Crystal record: FrK2I2Cl (Cm)

This crystal was built from FrRb2Br3 (P-3m1; itself a constructed crystal) by replacing 66.7% of the Br by I in an ordered pattern, then replacing Rb by K, then replacing Br by Cl.

Our DFT code relaxed the cell in r2SCAN, with our DFT code's soft PAW datasets, plane waves to 500 eV, Gaussian smearing of 0.02 eV. That geometry also served for the hybrid HSE06 (VASP). A copy was also relaxed with PBEsol (our DFT code).

Computing times, on virtual CPUs of a shared AMD EPYC server
Method | k-points | One run
r2SCAN (our DFT code) | 5×3×5 | 2.7 min on 2 CPUs
PBEsol (our DFT code) | 5×3×5 | 2.9 min on 1 CPU
TM (VASP) | 5×3×5 | not given
HSE06 (VASP) | 3×2×3 | not given
One run is the wall time to compute the 12-atom cell from scratch, at fixed geometry with those k-points, plus any analysis of its bands, orbitals and charges, which differs between methods.

Spin-orbit coupling is left out of the properties listed below, though the crystal holds I. The formation energy's elemental references include the I2 molecule.

data_FrK2I2Cl
_symmetry_space_group_name_H-M 'Cm'
_symmetry_Int_Tables_number 8
_cell_length_a 26.384
_cell_length_b 4.987
_cell_length_c 8.674
_cell_angle_alpha 90
_cell_angle_beta 109.19
_cell_angle_gamma 90
loop_
_atom_site_label
_atom_site_fract_x
_atom_site_fract_y
_atom_site_fract_z
I1 0.2506 0 0.2472
Cl1 0.7463 0 0.7538
I2 0.4106 0 0.0699
I3 0.8942 0 0.5693
Cl2 0.6027 0 0.9303
I4 0.0969 0 0.4328
K1 0.1728 0 0.842
K2 0.6739 0 0.3376
K3 0.8257 0 0.1339
K4 0.3148 0 0.6749
Fr1 0.0122 0 0.9823
Fr2 0.4994 0 0.5259

Property | r2SCAN | HSE06 | PBEsol
Band gap (eV) | 4.15 | 4.57 | 3.57
Formation energy (eV/atom) | −1.920 | n/a | −1.710
Volume per atom (Å³) | 44.91 | n/a | 43.11
Bulk modulus (GPa) | n/a | n/a | 12
Harmonic-mean electron mass (m_e) | 0.380 | n/a | 0.345
Long-wavelength refractive index | 1.63 | n/a | 1.69

In r2SCAN the gap is direct in this ordered cell; the valence edge is mainly I p.

At 0 K, r2SCAN finds a vibration that is very soft or unstable.